Relaxed structures: Pm-3m Ti3InN(111) on P63/mmc V2AlC(0001)

1 cell of Ti3InN(111) on 4 of V2AlC(0001), with [01-1] along [11-20]; the film is strained by −2.5% and −2.5% in the plane and +2.9% along its normal. The learned potential PET-MAD placed the film on the substrate, for up to three pairs of terminations. DFT then relaxed up to 6 Å on each side of the interface, with the rest of the substrate held and the rest of the film rigid, and the same atoms of each slab alone.

The interface (8 Al, 8 C, 5 In, 5 N, 15 Ti and 16 V atoms), relaxed in r2SCAN+rVV10:
57
Lattice="5.7595 0 0 -2.8797 4.9878 0 0 0 38.4" pbc="T T F"
Al 0.002 1.667 7.345
Al 2.881 1.667 7.345
Al -1.438 4.161 7.345
Al 1.441 4.161 7.345
V 1.441 0.833 9.549
V 4.32 0.833 9.549
V 0.001 3.327 9.549
V 2.881 3.327 9.549
C 0 0.004 10.673
C 2.88 0.004 10.673
C -1.44 2.497 10.673
C 1.44 2.497 10.673
V 0 1.665 11.805
V 2.88 1.665 11.805
V -1.44 4.159 11.805
V 1.44 4.159 11.805
Al 1.44 0.831 13.953
Al 4.32 0.831 13.953
Al 0 3.325 13.953
Al 2.88 3.325 13.953
V 2.881 1.649 16.116
V 0.003 1.66 16.061
V -1.428 4.161 16.116
V 1.432 4.16 16.118
C 0.003 0 17.204
C -1.435 2.49 17.203
C 1.441 2.489 17.205
C 0.002 4.985 17.263
V 1.38 0.864 18.352
V 4.386 0.865 18.351
V 0.003 3.249 18.351
V 2.884 3.322 18.353
N 0 1.659 19.599
Ti 1.466 2.509 20.737
Ti 4.281 2.511 20.726
Ti 2.875 4.95 20.735
In -0.003 4.984 20.73
N 2.874 3.323 21.994
In -0.006 1.66 23.224
Ti 2.877 1.664 23.24
Ti -1.449 4.15 23.241
Ti 1.437 4.151 23.245
N -0.013 4.987 24.48
Ti 1.426 0.839 25.724
Ti 4.306 0.833 25.721
Ti -0.013 3.329 25.73
In 2.867 3.33 25.726
N -0.016 1.665 26.942
In 2.861 0.012 28.133
Ti -0.019 0.035 28.209
Ti -1.429 2.486 28.208
Ti 1.393 2.486 28.207
N 2.859 3.33 29.361
Ti 2.865 1.704 30.582
Ti -1.482 4.16 30.566
Ti 1.447 4.16 30.573
In -0.016 1.68 31.143

The strained slab of Pm-3m Ti3InN(111) alone (5 In, 5 N and 15 Ti atoms), relaxed in r2SCAN+rVV10:
25
Lattice="5.7595 0 0 -2.8797 4.9878 0 0 0 25.6" pbc="T T F"
N 0.004 1.641 7.181
Ti 1.479 2.494 8.003
Ti 4.286 2.495 8.003
Ti 2.882 4.926 8.004
In 0.003 4.967 8.008
N 2.884 3.304 9.284
In 0.006 1.641 10.518
Ti 2.887 1.648 10.553
Ti -1.441 4.13 10.554
Ti 1.451 4.131 10.554
N 0.002 4.966 11.78
Ti 1.442 0.817 13.033
Ti 4.322 0.811 13.029
Ti 0.003 3.307 13.039
In 2.883 3.308 13.034
N -0.001 1.643 14.25
In -0.003 4.978 15.441
Ti -0.003 0.014 15.518
Ti -1.413 2.464 15.517
Ti 1.409 2.464 15.515
N 2.875 3.308 16.669
Ti 2.881 1.682 17.891
Ti -1.466 4.138 17.875
Ti 1.463 4.138 17.881
In 0 1.658 18.452

The interface (8 Al, 8 C, 5 In, 5 N, 15 Ti and 16 V atoms), relaxed in r2SCAN+rVV10:
57
Lattice="5.7595 0 0 -2.8797 4.9878 0 0 0 38.4" pbc="T T F"
Al 0.002 1.667 7.157
Al 2.881 1.667 7.157
Al -1.438 4.161 7.157
Al 1.441 4.161 7.157
V 1.441 0.833 9.361
V 4.32 0.833 9.361
V 0.001 3.327 9.361
V 2.881 3.327 9.361
C 0 0.004 10.485
C 2.88 0.004 10.485
C -1.44 2.497 10.485
C 1.44 2.497 10.485
V 0 1.665 11.617
V 2.88 1.665 11.617
V -1.44 4.159 11.617
V 1.44 4.159 11.617
Al 1.44 0.831 13.765
Al 4.32 0.831 13.765
Al 0 3.325 13.765
Al 2.88 3.325 13.765
V -0.003 1.665 15.909
V 2.882 1.663 15.909
V -1.439 4.155 15.909
V 1.441 4.157 15.901
C 1.442 2.496 17.035
C 0.006 4.985 17.037
C 2.879 4.986 17.035
C -1.438 2.493 17.051
V 1.443 0.83 18.154
V 4.324 0.832 18.178
V 0.002 3.322 18.178
V 2.886 3.323 18.177
Ti -0.018 1.674 20.413
Ti 2.91 1.675 20.411
Ti -1.434 4.127 20.411
In 1.445 4.155 20.467
N -1.434 2.492 21.651
In 1.449 0.828 22.888
Ti 4.33 0.837 22.916
Ti 0 3.316 22.918
Ti 2.893 3.318 22.917
N 1.445 4.154 24.135
Ti 2.886 0.005 25.388
In -1.432 2.496 25.389
Ti 1.447 2.495 25.393
Ti -2.873 4.987 25.384
N 1.442 0.831 26.629
Ti 2.89 1.671 27.845
In 1.443 4.164 27.824
Ti -0.001 1.672 27.85
Ti -1.435 4.155 27.855
N -1.436 2.498 29.108
In 1.443 0.837 30.252
Ti 4.323 0.856 30.413
Ti -0.017 3.317 30.417
Ti 2.903 3.319 30.417
N 1.443 4.16 31.274

The strained slab of Pm-3m Ti3InN(111) alone (5 In, 5 N and 15 Ti atoms), relaxed in r2SCAN+rVV10:
25
Lattice="5.7595 0 0 -2.8797 4.9878 0 0 0 25.6" pbc="T T F"
In 1.447 4.153 7.222
Ti -0.002 1.666 7.729
Ti 2.905 1.671 7.723
Ti -1.432 4.131 7.724
N -1.429 2.488 8.897
In 1.45 0.826 10.099
Ti 4.329 0.808 10.085
Ti 0.023 3.327 10.088
Ti 2.871 3.329 10.082
N 1.447 4.15 11.329
Ti 2.886 0.001 12.564
In -1.432 2.492 12.565
Ti 1.448 2.491 12.57
Ti -2.873 4.983 12.56
N 1.443 0.827 13.805
Ti 0 1.668 15.027
Ti 2.89 1.667 15.021
Ti -1.434 4.151 15.031
In 1.443 4.16 15.001
N -1.436 2.494 16.284
In 1.443 0.833 17.429
Ti 4.324 0.852 17.59
Ti -0.017 3.313 17.594
Ti 2.904 3.315 17.594
N 1.443 4.156 18.451
